Relaxed point defects in MoW6Si14N28 (R3)

Each is one defect in a periodic cell, named by the atoms that it adds and removes. Nearby atoms may have rearranged, and its site needn't be the most stable one. Unless it was free, the lattice is the bulk crystal's, which may come from another functional.

One W vacancy (Mo3N84Si42W17, charge -4), loosely relaxed in r2SCAN+rVV10:
146
Lattice="0 -4.4196 9.9396 -11.4823 -6.6293 0 0 -13.2587 0" pbc="T T T"
N -11.466 -19.884 1.243
N -9.362 -17.916 1.233
N -7.103 -16.111 1.241
N -4.926 -14.198 1.247
N -7.657 -13.266 1.25
N -2.735 -12.318 1.25
N -5.473 -11.363 1.25
N -6.011 -8.512 1.245
N -8.785 -7.657 1.237
N -6.476 -5.67 1.238
N -9.846 -15.14 1.252
N -10.396 -12.326 1.254
N -8.213 -10.45 1.255
N -0.569 -10.413 1.252
N -10.936 -9.487 1.253
N -3.28 -9.467 1.252
N -1.109 -7.56 1.256
N -3.814 -6.624 1.255
N -1.638 -4.73 1.256
N -4.362 -3.792 1.252
N -2.171 -1.891 1.25
Si -9.299 -17.991 2.907
Si -8.748 -7.582 2.91
Si -6.56 -5.684 2.909
Si -11.463 -19.885 2.959
Si -4.375 -17.055 2.974
Si -7.113 -16.117 2.955
Si -9.848 -15.163 2.976
Si -2.178 -15.152 2.974
Si -4.923 -14.211 2.971
Si -7.66 -13.267 2.976
Si -10.39 -12.317 2.984
Si -2.73 -12.311 2.974
Si -5.474 -11.361 2.975
Si -8.21 -10.417 2.979
Si -0.542 -10.414 2.974
Si -10.922 -9.47 2.978
Si -3.286 -9.465 2.977
Si -6.027 -8.512 2.958
Si -1.098 -7.574 2.982
Si -3.835 -6.62 2.979
Si -1.638 -4.733 2.983
N -9.834 -19.569 3.457
N -7.658 -17.684 3.456
N -10.4 -16.724 3.506
N -5.468 -15.786 3.471
N -8.202 -14.845 3.471
N -0.541 -14.835 3.473
N -10.942 -13.891 3.484
N -3.28 -13.891 3.472
N -6.016 -12.946 3.471
N -8.75 -12.007 3.48
N -1.093 -11.998 3.472
N -3.829 -11.05 3.47
N -6.563 -10.102 3.468
N -9.296 -9.168 3.505
N -1.647 -9.151 3.481
N -4.377 -8.205 3.475
N -7.112 -7.257 3.46
N -2.186 -6.309 3.488
N -4.911 -5.362 3.51
N 0.001 -4.424 3.483
N -2.728 -3.468 3.481
N -10.401 -21.145 6.431
N -9.296 -13.588 6.43
N -2.187 -10.73 6.449
N -4.912 -9.784 6.428
N -8.202 -19.264 6.464
N -10.942 -18.311 6.451
N -6.015 -17.363 6.463
N -8.75 -16.425 6.454
N -1.092 -16.418 6.464
N -3.829 -15.469 6.464
N -6.563 -14.521 6.466
N -1.648 -13.572 6.455
N -4.378 -12.626 6.461
N -7.112 -11.678 6.479
N -9.834 -10.733 6.481
N -7.658 -8.847 6.482
N 0 -8.843 6.453
N -2.728 -7.888 6.455
N -5.467 -6.947 6.465
N -0.54 -5.997 6.463
N -3.278 -5.052 6.464
Si -10.39 -16.737 6.945
Si -1.098 -11.994 6.948
Si -1.639 -9.153 6.948
Si -9.848 -19.583 6.951
Si -4.923 -18.631 6.954
Si -7.659 -17.688 6.952
Si -2.729 -16.732 6.957
Si -5.474 -15.781 6.958
Si -8.21 -14.837 6.957
Si -0.541 -14.834 6.956
Si -10.923 -13.891 6.956
Si -3.286 -13.884 6.957
Si -6.027 -12.931 6.978
Si -8.748 -12.002 7.027
Si -11.463 -11.046 6.975
Si -3.835 -11.04 6.953
Si -6.56 -10.103 7.025
Si -9.299 -9.152 7.022
Si -4.376 -8.216 6.954
Si -7.113 -7.278 6.97
Si -2.178 -6.313 6.957
N -9.362 -22.337 8.699
N -7.103 -20.531 8.689
N -9.846 -19.56 8.678
N -4.925 -18.617 8.682
N -7.657 -17.684 8.681
N -10.395 -16.745 8.677
N -2.735 -16.736 8.683
N -5.473 -15.782 8.684
N -8.212 -14.869 8.681
N -0.569 -14.833 8.682
N -10.935 -13.906 8.682
N -3.281 -13.887 8.683
N -6.011 -12.932 8.691
N -8.784 -12.078 8.7
N -1.109 -11.981 8.677
N -11.466 -11.046 8.692
N -3.814 -11.045 8.68
N -6.476 -10.091 8.697
N -1.638 -9.15 8.677
N -4.361 -8.212 8.68
N -2.17 -6.31 8.682
W -10.902 -22.706 9.936
W -8.766 -20.863 9.934
W -6.564 -18.952 9.934
W -9.297 -18.006 9.935
W -1.622 -17.995 9.936
W -4.378 -17.044 9.935
W -7.116 -16.103 9.936
W -9.845 -15.171 9.937
W -2.191 -15.157 9.936
W -4.926 -14.194 9.937
Mo -7.685 -13.247 9.938
Mo -0.012 -13.247 9.936
W -10.332 -12.313 9.938
W -2.739 -12.304 9.937
W -5.489 -11.333 9.937
W -0.552 -10.416 9.935
W -3.276 -9.466 9.936
W -6.019 -8.569 9.935
W -1.084 -7.572 9.936
Mo -3.822 -6.629 9.935

One W vacancy (Mo3N84Si42W17, charge -3, atomic moments summing to 0.9 μB), loosely relaxed in r2SCAN+rVV10:
146
Lattice="0 -4.4196 9.9396 -11.4823 -6.6293 0 0 -13.2587 0" pbc="T T T"
N -11.451 -19.876 1.237
N -9.378 -17.891 1.247
N -7.114 -16.131 1.234
N -4.929 -14.202 1.247
N -7.654 -13.27 1.249
N -2.733 -12.319 1.248
N -5.474 -11.367 1.25
N -0.571 -10.411 1.249
N -6.007 -8.513 1.247
N -8.79 -7.65 1.237
N -6.474 -5.657 1.241
N -2.168 -1.889 1.249
N -9.849 -15.137 1.25
N -10.394 -12.324 1.254
N -8.21 -10.449 1.254
N -10.935 -9.49 1.253
N -3.282 -9.467 1.252
N -1.11 -7.56 1.255
N -3.818 -6.627 1.253
N -1.638 -4.731 1.255
N -4.356 -3.793 1.251
Si -9.302 -17.986 2.925
Si -8.749 -7.58 2.918
Si -6.56 -5.682 2.92
Si -11.462 -19.884 2.959
Si -4.373 -17.055 2.978
Si -7.114 -16.12 2.956
Si -9.85 -15.161 2.98
Si -2.178 -15.151 2.975
Si -4.924 -14.212 2.974
Si -7.658 -13.267 2.978
Si -10.389 -12.316 2.985
Si -2.73 -12.313 2.975
Si -5.473 -11.363 2.977
Si -8.208 -10.418 2.981
Si -0.544 -10.413 2.978
Si -10.922 -9.471 2.981
Si -3.287 -9.466 2.979
Si -6.025 -8.514 2.964
Si -1.098 -7.573 2.983
Si -3.834 -6.622 2.981
Si -1.638 -4.733 2.984
N -9.834 -19.567 3.459
N -7.66 -17.685 3.461
N -10.403 -16.721 3.511
N -5.471 -15.788 3.466
N -8.202 -14.847 3.467
N -0.54 -14.833 3.468
N -10.941 -13.891 3.482
N -3.281 -13.892 3.471
N -6.015 -12.947 3.473
N -8.749 -12.007 3.479
N -1.092 -11.998 3.469
N -11.481 -11.052 3.483
N -3.828 -11.051 3.47
N -6.562 -10.102 3.47
N -9.294 -9.165 3.501
N -1.648 -9.151 3.479
N -4.377 -8.205 3.476
N -7.112 -7.256 3.457
N -2.187 -6.309 3.486
N -4.912 -5.363 3.509
N -2.728 -3.467 3.48
N -10.404 -21.141 6.425
N -9.294 -13.586 6.435
N -4.912 -9.784 6.429
N -8.202 -19.266 6.468
N -10.942 -18.311 6.453
N -6.015 -17.365 6.462
N -8.749 -16.426 6.455
N -1.091 -16.418 6.467
N -3.829 -15.47 6.464
N -6.562 -14.521 6.465
N -1.648 -13.572 6.457
N -4.378 -12.626 6.46
N -7.112 -11.677 6.481
N -9.834 -10.731 6.478
N -2.188 -10.73 6.451
N -7.66 -8.848 6.476
N 0 -8.842 6.454
N -2.729 -7.887 6.457
N -5.47 -6.95 6.469
N -0.538 -5.994 6.468
N -3.279 -5.053 6.465
Si -9.849 -19.581 6.947
Si -7.658 -17.688 6.95
Si -10.39 -16.736 6.943
Si -1.098 -11.994 6.947
Si -1.639 -9.153 6.947
Si -4.923 -18.632 6.952
Si -2.73 -16.733 6.955
Si -5.473 -15.783 6.955
Si -8.208 -14.838 6.954
Si -0.544 -14.833 6.953
Si -10.923 -13.891 6.953
Si -3.286 -13.886 6.955
Si -6.025 -12.933 6.971
Si -8.749 -11.999 7.018
Si -11.462 -11.044 6.973
Si -3.834 -11.042 6.951
Si -6.56 -10.101 7.013
Si -9.302 -9.147 7.003
Si -4.374 -8.217 6.952
Si -7.114 -7.281 6.97
Si -2.178 -6.312 6.955
N -9.379 -22.312 8.684
N -7.114 -20.551 8.696
N -9.849 -19.557 8.68
N -4.928 -18.621 8.683
N -7.654 -17.689 8.682
N -10.394 -16.743 8.677
N -2.733 -16.738 8.684
N -5.474 -15.785 8.684
N -8.21 -14.868 8.681
N -0.571 -14.831 8.684
N -10.934 -13.909 8.682
N -3.282 -13.887 8.683
N -6.007 -12.934 8.689
N -8.79 -12.071 8.7
N -1.11 -11.98 8.677
N -11.451 -11.037 8.697
N -3.819 -11.048 8.682
N -6.474 -10.078 8.694
N -1.638 -9.151 8.678
N -4.356 -8.213 8.682
N -2.167 -6.308 8.683
W -10.908 -22.69 9.935
W -8.79 -20.86 9.934
W -6.563 -18.96 9.934
W -9.297 -18.001 9.935
W -1.617 -17.995 9.936
W -4.377 -17.048 9.935
W -7.116 -16.106 9.936
W -9.843 -15.171 9.937
W -2.195 -15.157 9.936
W -4.926 -14.2 9.937
Mo -7.674 -13.248 9.938
Mo -0.016 -13.243 9.936
W -10.32 -12.333 9.937
W -2.739 -12.304 9.936
W -5.49 -11.345 9.937
W -0.552 -10.416 9.936
W -3.274 -9.468 9.936
W -5.997 -8.589 9.935
W -1.085 -7.574 9.936
Mo -3.82 -6.628 9.935

One W vacancy (Mo3N84Si42W17, charge -5, atomic moments summing to 0.8 μB), loosely relaxed in r2SCAN+rVV10:
146
Lattice="0 -4.4196 9.9396 -11.4823 -6.6293 0 0 -13.2587 0" pbc="T T T"
N -9.349 -17.932 1.241
N -7.102 -16.101 1.247
N -4.925 -14.198 1.247
N -7.659 -13.264 1.249
N -8.777 -7.636 1.244
N -6.492 -5.673 1.244
N -11.477 -19.887 1.251
N -9.843 -15.146 1.253
N -10.396 -12.326 1.255
N -2.737 -12.316 1.25
N -5.473 -11.364 1.25
N -8.215 -10.446 1.256
N -0.564 -10.415 1.254
N -10.934 -9.484 1.255
N -3.278 -9.467 1.253
N -6.005 -8.516 1.251
N -1.109 -7.56 1.257
N -3.817 -6.622 1.256
N -1.637 -4.731 1.257
N -4.365 -3.795 1.254
N -2.172 -1.893 1.251
Si -9.293 -17.998 2.903
Si -8.746 -7.573 2.906
Si -6.569 -5.686 2.905
Si -11.463 -19.885 2.964
Si -4.377 -17.058 2.974
Si -7.114 -16.118 2.959
Si -9.847 -15.167 2.974
Si -2.177 -15.153 2.972
Si -4.923 -14.212 2.968
Si -7.661 -13.267 2.974
Si -10.39 -12.318 2.983
Si -2.729 -12.31 2.973
Si -5.476 -11.361 2.974
Si -8.212 -10.413 2.979
Si -0.538 -10.415 2.975
Si -10.919 -9.469 2.979
Si -3.286 -9.463 2.976
Si -6.028 -8.511 2.962
Si -1.098 -7.574 2.981
Si -3.838 -6.618 2.979
Si -1.637 -4.733 2.982
N -9.84 -19.57 3.473
N -7.656 -17.679 3.47
N -10.4 -16.724 3.512
N -5.466 -15.784 3.474
N -8.202 -14.842 3.473
N -0.544 -14.837 3.477
N -10.942 -13.892 3.484
N -3.28 -13.891 3.471
N -6.015 -12.946 3.47
N -8.751 -12.007 3.479
N -1.095 -11.997 3.476
N -3.829 -11.05 3.47
N -6.563 -10.103 3.469
N -9.296 -9.168 3.51
N -1.647 -9.151 3.483
N -4.375 -8.205 3.477
N -7.109 -7.261 3.475
N -2.187 -6.309 3.489
N -4.911 -5.362 3.515
N 0.001 -4.424 3.484
N -2.728 -3.469 3.483
N -10.401 -21.145 6.426
N -9.296 -13.588 6.425
N -2.187 -10.729 6.447
N -4.912 -9.784 6.423
N -8.203 -19.262 6.461
N -10.942 -18.312 6.451
N -6.015 -17.363 6.464
N -8.75 -16.424 6.453
N -1.095 -16.417 6.461
N -3.829 -15.468 6.465
N -6.563 -14.522 6.464
N -1.647 -13.572 6.453
N -4.376 -12.626 6.458
N -7.109 -11.682 6.463
N -9.84 -10.734 6.466
N -7.656 -8.843 6.468
N 0.001 -8.843 6.452
N -2.728 -7.888 6.453
N -5.465 -6.946 6.462
N -0.542 -5.998 6.459
N -3.277 -5.051 6.465
Si -10.39 -16.738 6.945
Si -1.098 -11.994 6.949
Si -1.638 -9.153 6.949
Si -9.847 -19.587 6.951
Si -4.922 -18.632 6.955
Si -7.661 -17.688 6.952
Si -2.728 -16.731 6.958
Si -5.475 -15.781 6.96
Si -8.212 -14.833 6.957
Si -0.537 -14.835 6.957
Si -10.92 -13.889 6.956
Si -3.284 -13.883 6.958
Si -6.027 -12.93 6.975
Si -8.746 -11.992 7.032
Si -11.463 -11.046 6.97
Si -3.838 -11.038 6.954
Si -6.569 -10.105 7.028
Si -9.294 -9.159 7.026
Si -4.378 -8.219 6.955
Si -7.114 -7.279 6.965
Si -2.177 -6.314 6.958
N -9.35 -22.353 8.692
N -7.102 -20.522 8.682
N -9.844 -19.565 8.677
N -4.924 -18.617 8.681
N -7.659 -17.682 8.68
N -10.396 -16.745 8.675
N -2.737 -16.735 8.683
N -5.473 -15.782 8.684
N -8.214 -14.865 8.679
N -0.565 -14.835 8.679
N -10.933 -13.903 8.68
N -3.279 -13.886 8.683
N -6.005 -12.936 8.686
N -8.777 -12.058 8.694
N -1.109 -11.981 8.675
N -11.476 -11.049 8.685
N -3.817 -11.044 8.678
N -6.492 -10.095 8.691
N -1.637 -9.15 8.676
N -4.364 -8.215 8.678
N -2.17 -6.313 8.681
W -10.901 -22.722 9.936
W -8.751 -20.87 9.933
W -6.564 -18.951 9.934
W -9.3 -18.009 9.934
W -1.624 -17.995 9.937
W -4.378 -17.044 9.935
W -7.119 -16.099 9.936
W -9.845 -15.168 9.937
W -2.186 -15.157 9.937
W -4.926 -14.195 9.938
Mo -7.674 -13.242 9.938
Mo -0.01 -13.248 9.936
W -10.337 -12.297 9.938
W -2.739 -12.302 9.937
W -5.498 -11.34 9.937
W -0.551 -10.416 9.935
W -3.278 -9.466 9.936
W -6.031 -8.562 9.935
W -1.081 -7.572 9.936
Mo -3.823 -6.634 9.935

One Mo vacancy (Mo2N84Si42W18, charge -4), loosely relaxed in r2SCAN+rVV10:
146
Lattice="0 -4.4196 9.9396 -11.4823 -6.6293 0 0 -13.2587 0" pbc="T T T"
W -10.97 -18.286 -0.001
N -9.304 -17.984 1.246
N -9.753 -15.136 1.236
N -10.393 -12.326 1.241
N -0.579 -10.501 1.236
N -8.205 -10.428 1.248
N -10.932 -9.476 1.249
N -3.269 -9.466 1.246
N -6.004 -8.523 1.25
N -8.758 -7.57 1.25
N -1.154 -7.505 1.235
N -7.088 -16.094 1.256
N -4.922 -14.195 1.257
N -7.637 -13.253 1.254
N -0.005 -13.276 1.254
N -2.742 -12.333 1.255
N -5.469 -11.359 1.251
N -3.845 -6.616 1.254
N -6.567 -5.684 1.253
N -1.658 -4.719 1.253
N -4.386 -3.792 1.256
N -2.181 -1.9 1.255
Si -9.841 -15.153 2.908
Si -0.549 -10.421 2.909
Si -1.097 -7.574 2.906
Si -9.309 -17.981 2.961
Si -4.378 -17.045 2.982
Si -7.114 -16.09 2.979
Si -2.187 -15.156 2.983
Si -4.918 -14.204 2.983
Si -7.655 -13.267 2.977
Si -0.008 -13.255 2.981
Si -10.396 -12.329 2.955
Si -2.723 -12.312 2.98
Si -5.461 -11.363 2.975
Si -8.205 -10.423 2.971
Si -10.94 -9.478 2.975
Si -3.263 -9.467 2.96
Si -6.01 -8.522 2.973
Si -8.755 -7.573 2.974
Si -3.822 -6.625 2.978
Si -6.569 -5.677 2.978
Si -1.648 -4.744 2.977
N -9.844 -19.571 3.471
N -7.659 -17.675 3.473
N -10.394 -16.726 3.459
N -5.466 -15.78 3.487
N -8.192 -14.833 3.509
N -0.547 -14.846 3.479
N -10.939 -13.896 3.458
N -3.28 -13.895 3.485
N -6.009 -12.938 3.484
N -8.751 -11.998 3.473
N -1.097 -12.007 3.504
N -3.825 -11.047 3.472
N -6.562 -10.101 3.473
N -9.295 -9.157 3.471
N -1.634 -9.152 3.458
N -4.373 -8.208 3.475
N -7.11 -7.262 3.472
N -2.197 -6.306 3.507
N -4.93 -5.363 3.484
N -0.001 -4.426 3.469
N -2.74 -3.472 3.484
N -8.192 -19.254 6.43
N -1.097 -16.427 6.432
N -2.198 -10.727 6.431
N -5.466 -6.942 6.449
N -10.394 -21.147 6.48
N -10.939 -18.318 6.48
N -6.009 -17.358 6.453
N -8.75 -16.419 6.463
N -3.823 -15.467 6.464
N -6.56 -14.52 6.464
N -9.295 -13.575 6.464
N -1.634 -13.575 6.481
N -4.373 -12.628 6.462
N -7.111 -11.681 6.463
N -9.844 -10.732 6.464
N -4.931 -9.784 6.453
N -7.66 -8.837 6.463
N -0.002 -8.845 6.466
N -2.741 -7.892 6.451
N -0.546 -6.006 6.455
N -3.281 -5.055 6.452
Si -4.919 -18.624 6.948
Si -1.647 -9.164 6.95
Si -4.378 -8.206 6.948
Si -2.188 -6.318 6.946
Si -9.841 -19.572 7.026
Si -7.656 -17.686 6.952
Si -10.396 -16.749 6.971
Si -2.724 -16.732 6.955
Si -5.461 -15.783 6.955
Si -8.204 -14.843 6.954
Si -0.549 -14.84 7.028
Si -10.939 -13.899 6.953
Si -3.263 -13.887 6.974
Si -6.01 -12.942 6.958
Si -8.754 -11.993 6.959
Si -1.097 -11.994 7.023
Si -3.822 -11.045 6.953
Si -6.568 -10.097 6.957
Si -9.309 -9.142 6.976
Si -7.114 -7.252 6.954
Si -0.008 -4.417 6.955
N -9.304 -22.404 8.691
N -7.088 -20.515 8.679
N -9.753 -19.557 8.7
N -4.922 -18.615 8.677
N -7.637 -17.674 8.678
N -2.741 -16.752 8.681
N -10.392 -16.747 8.689
N -5.468 -15.779 8.682
N -0.579 -14.922 8.701
N -8.204 -14.848 8.682
N -10.932 -13.894 8.682
N -3.268 -13.886 8.689
N -6.004 -12.941 8.683
N -8.758 -11.988 8.685
N -1.155 -11.925 8.699
N -3.845 -11.036 8.68
N -6.568 -10.104 8.683
N -1.658 -9.139 8.678
N -4.387 -8.212 8.677
N -2.181 -6.319 8.677
N -0.004 -4.436 8.682
W -8.762 -20.801 9.938
W -6.549 -18.934 9.936
W -9.297 -18.035 9.936
W -1.64 -18.009 9.937
W -4.373 -17.043 9.936
W -7.11 -16.101 9.935
W -9.846 -15.17 9.934
W -2.15 -15.158 9.939
W -4.904 -14.202 9.937
Mo -7.655 -13.257 9.936
W -10.392 -12.31 9.936
W -2.698 -12.292 9.936
W -5.47 -11.367 9.937
W -8.213 -10.407 9.938
W -0.573 -10.446 9.935
W -3.293 -9.463 9.936
W -6.021 -8.523 9.937
W -1.093 -7.58 9.935
Mo -3.829 -6.63 9.936

One Mo vacancy (Mo2N84Si42W18, charge -3, atomic moments summing to 0.9 μB), loosely relaxed in r2SCAN+rVV10:
146
Lattice="0 -4.4196 9.9396 -11.4823 -6.6293 0 0 -13.2587 0" pbc="T T T"
N -9.32 -17.971 1.24
N -9.748 -15.145 1.238
N -10.39 -12.322 1.245
N -5.467 -11.356 1.25
N -8.204 -10.426 1.248
N -10.932 -9.475 1.248
N -3.252 -9.467 1.239
N -6.001 -8.521 1.249
N -8.757 -7.564 1.249
N -1.16 -7.513 1.235
N -7.086 -16.091 1.253
N -4.923 -14.194 1.255
N -7.642 -13.251 1.251
N -0.007 -13.279 1.252
N -2.742 -12.334 1.251
N -0.587 -10.534 1.251
N -3.845 -6.614 1.253
N -6.572 -5.682 1.251
N -1.653 -4.724 1.252
N -4.385 -3.793 1.254
N -2.181 -1.903 1.254
Si -9.84 -15.154 2.918
Si -0.55 -10.426 2.928
Si -1.097 -7.576 2.916
Si -9.311 -17.98 2.962
Si -4.379 -17.045 2.983
Si -7.114 -16.09 2.981
Si -2.188 -15.158 2.983
Si -4.92 -14.204 2.983
Si -7.656 -13.264 2.978
Si -0.008 -13.258 2.985
Si -10.394 -12.326 2.963
Si -2.724 -12.314 2.983
Si -5.462 -11.361 2.976
Si -8.203 -10.421 2.974
Si -10.938 -9.477 2.976
Si -3.262 -9.467 2.961
Si -6.01 -8.522 2.975
Si -8.754 -7.572 2.976
Si -3.823 -6.625 2.98
Si -6.569 -5.677 2.979
Si -1.646 -4.743 2.979
N -9.844 -19.569 3.467
N -7.662 -17.674 3.468
N -10.396 -16.726 3.463
N -5.467 -15.781 3.485
N -8.193 -14.832 3.506
N -0.547 -14.846 3.477
N -10.938 -13.897 3.455
N -3.281 -13.895 3.481
N -6.01 -12.937 3.481
N -8.75 -11.997 3.474
N -1.098 -12.011 3.511
N -3.824 -11.046 3.468
N -6.561 -10.1 3.473
N -9.295 -9.155 3.47
N -1.633 -9.154 3.46
N -4.371 -8.209 3.47
N -7.109 -7.262 3.472
N -2.196 -6.307 3.504
N -4.93 -5.364 3.482
N -0.001 -4.425 3.471
N -2.74 -3.473 3.483
N -8.193 -19.253 6.433
N -1.098 -16.432 6.426
N -2.196 -10.728 6.434
N -10.396 -21.146 6.475
N -10.938 -18.318 6.482
N -6.01 -17.357 6.456
N -8.749 -16.417 6.462
N -3.822 -15.467 6.468
N -6.56 -14.519 6.464
N -9.295 -13.574 6.465
N -1.633 -13.577 6.478
N -4.37 -12.629 6.467
N -7.109 -11.681 6.464
N -9.844 -10.73 6.468
N -4.931 -9.785 6.455
N -7.663 -8.836 6.469
N -0.001 -8.844 6.464
N -2.74 -7.893 6.453
N -5.467 -6.943 6.452
N -0.546 -6.006 6.457
N -3.282 -5.055 6.456
Si -4.921 -18.624 6.949
Si -1.646 -9.163 6.949
Si -4.378 -8.207 6.948
Si -2.188 -6.319 6.945
Si -9.841 -19.573 7.016
Si -7.656 -17.684 6.952
Si -10.394 -16.746 6.963
Si -2.726 -16.735 6.952
Si -5.462 -15.781 6.954
Si -8.203 -14.841 6.952
Si -0.55 -14.846 7.008
Si -10.938 -13.898 6.952
Si -3.262 -13.887 6.973
Si -6.009 -12.942 6.956
Si -8.753 -11.992 6.957
Si -1.097 -11.996 7.013
Si -3.822 -11.045 6.951
Si -6.568 -10.097 6.955
Si -9.311 -9.141 6.974
Si -7.114 -7.251 6.952
Si -0.008 -4.419 6.951
N -9.32 -22.391 8.697
N -7.087 -20.511 8.681
N -9.748 -19.567 8.698
N -4.923 -18.613 8.679
N -7.641 -17.672 8.682
N -2.741 -16.754 8.684
N -10.39 -16.742 8.685
N -5.466 -15.776 8.684
N -0.587 -14.955 8.686
N -8.203 -14.845 8.682
N -10.932 -13.894 8.683
N -3.252 -13.887 8.696
N -6 -12.94 8.684
N -8.757 -11.983 8.686
N -1.161 -11.934 8.698
N -3.845 -11.033 8.681
N -6.572 -10.101 8.684
N -1.654 -9.144 8.679
N -4.386 -8.213 8.679
N -2.181 -6.322 8.678
N -0.007 -4.439 8.684
W -10.983 -22.716 9.938
W -8.755 -20.779 9.937
W -6.548 -18.932 9.936
W -9.306 -18.021 9.935
W -1.643 -18.015 9.937
W -4.375 -17.042 9.937
W -7.11 -16.097 9.935
W -9.844 -15.168 9.934
W -2.147 -15.172 9.937
W -4.901 -14.199 9.936
Mo -7.652 -13.255 9.936
W -10.389 -12.312 9.936
W -2.691 -12.271 9.936
W -5.472 -11.363 9.937
W -8.218 -10.4 9.938
W -0.557 -10.444 9.934
W -3.294 -9.461 9.936
W -6.02 -8.523 9.937
W -1.093 -7.583 9.935
Mo -3.83 -6.63 9.936

One Mo vacancy (Mo2N84Si42W18, charge -5, atomic moments summing to 0.8 μB), loosely relaxed in r2SCAN+rVV10:
146
Lattice="0 -4.4196 9.9396 -11.4823 -6.6293 0 0 -13.2587 0" pbc="T T T"
N -9.77 -15.139 1.244
N -10.39 -12.316 1.248
N -0.572 -10.482 1.244
N -8.204 -10.428 1.248
N -10.934 -9.473 1.249
N -1.142 -7.52 1.242
N -9.298 -17.991 1.253
N -7.092 -16.093 1.258
N -4.921 -14.195 1.256
N -7.642 -13.257 1.255
N -0.005 -13.27 1.255
N -2.74 -12.329 1.257
N -5.471 -11.362 1.251
N -3.278 -9.469 1.252
N -6.005 -8.522 1.25
N -8.758 -7.57 1.25
N -3.84 -6.618 1.257
N -6.564 -5.685 1.253
N -1.656 -4.724 1.254
N -4.386 -3.793 1.256
N -2.181 -1.9 1.254
Si -9.85 -15.155 2.904
Si -0.545 -10.412 2.906
Si -1.09 -7.582 2.903
Si -9.309 -17.981 2.966
Si -4.379 -17.045 2.981
Si -7.117 -16.089 2.979
Si -2.187 -15.157 2.981
Si -4.917 -14.204 2.981
Si -7.658 -13.27 2.976
Si -0.009 -13.251 2.979
Si -10.396 -12.329 2.96
Si -2.72 -12.31 2.98
Si -5.461 -11.365 2.974
Si -8.204 -10.424 2.969
Si -10.941 -9.477 2.973
Si -3.263 -9.467 2.964
Si -6.01 -8.521 2.971
Si -8.756 -7.572 2.973
Si -3.818 -6.626 2.978
Si -6.567 -5.676 2.977
Si -1.647 -4.748 2.976
N -9.844 -19.573 3.472
N -7.656 -17.676 3.476
N -10.39 -16.73 3.474
N -5.466 -15.78 3.488
N -8.191 -14.833 3.515
N -0.547 -14.845 3.477
N -10.936 -13.891 3.474
N -3.28 -13.895 3.485
N -6.01 -12.939 3.484
N -8.749 -11.997 3.475
N -1.097 -12.007 3.509
N -3.827 -11.049 3.475
N -6.562 -10.101 3.472
N -9.295 -9.158 3.469
N -1.64 -9.153 3.473
N -4.376 -8.207 3.478
N -7.111 -7.262 3.471
N -2.197 -6.306 3.513
N -4.929 -5.363 3.485
N -0.002 -4.423 3.472
N -2.74 -3.472 3.484
N -8.192 -19.255 6.424
N -1.097 -16.427 6.427
N -2.198 -10.727 6.426
N -5.466 -6.942 6.449
N -10.391 -21.151 6.465
N -10.937 -18.313 6.466
N -6.01 -17.359 6.452
N -8.748 -16.417 6.461
N -3.826 -15.469 6.461
N -6.56 -14.52 6.465
N -9.295 -13.575 6.466
N -1.64 -13.576 6.466
N -4.375 -12.627 6.46
N -7.111 -11.681 6.464
N -9.844 -10.734 6.462
N -4.929 -9.784 6.452
N -7.657 -8.838 6.46
N -0.002 -8.842 6.463
N -2.741 -7.892 6.452
N -0.547 -6.004 6.456
N -3.281 -5.055 6.452
Si -4.378 -8.206 6.95
Si -2.188 -6.318 6.947
Si -9.85 -19.573 7.03
Si -4.919 -18.623 6.95
Si -7.659 -17.689 6.953
Si -10.396 -16.749 6.965
Si -2.721 -16.73 6.956
Si -5.461 -15.784 6.957
Si -8.204 -14.844 6.955
Si -0.545 -14.831 7.032
Si -10.941 -13.898 6.954
Si -3.263 -13.887 6.97
Si -6.009 -12.941 6.96
Si -8.755 -11.993 6.961
Si -1.091 -12.001 7.027
Si -3.818 -11.046 6.954
Si -6.566 -10.096 6.958
Si -1.647 -9.168 6.95
Si -9.309 -9.141 6.972
Si -7.117 -7.25 6.955
Si -0.009 -4.412 6.957
N -9.298 -22.411 8.685
N -7.093 -20.514 8.677
N -9.77 -19.561 8.692
N -4.921 -18.615 8.677
N -7.641 -17.678 8.677
N -10.39 -16.737 8.681
N -2.739 -16.748 8.679
N -5.47 -15.781 8.682
N -0.572 -14.904 8.694
N -8.204 -14.847 8.681
N -10.934 -13.891 8.681
N -3.277 -13.889 8.684
N -6.005 -12.941 8.684
N -8.758 -11.987 8.684
N -1.143 -11.941 8.691
N -3.841 -11.039 8.678
N -6.565 -10.104 8.683
N -1.656 -9.144 8.676
N -4.387 -8.213 8.677
N -2.181 -6.319 8.677
N -0.005 -4.43 8.681
W -10.957 -22.694 9.939
W -8.774 -20.812 9.938
W -6.553 -18.936 9.936
W -9.313 -18.028 9.935
W -1.64 -18.004 9.937
W -4.37 -17.041 9.936
W -7.114 -16.105 9.934
W -9.846 -15.169 9.934
W -2.153 -15.143 9.938
W -4.905 -14.203 9.937
Mo -7.656 -13.257 9.936
W -10.393 -12.306 9.936
W -2.696 -12.308 9.936
W -5.465 -11.367 9.937
W -0.558 -10.452 9.934
W -8.213 -10.406 9.938
W -3.291 -9.466 9.936
W -6.023 -8.521 9.937
W -1.094 -7.584 9.934
Mo -3.829 -6.63 9.936
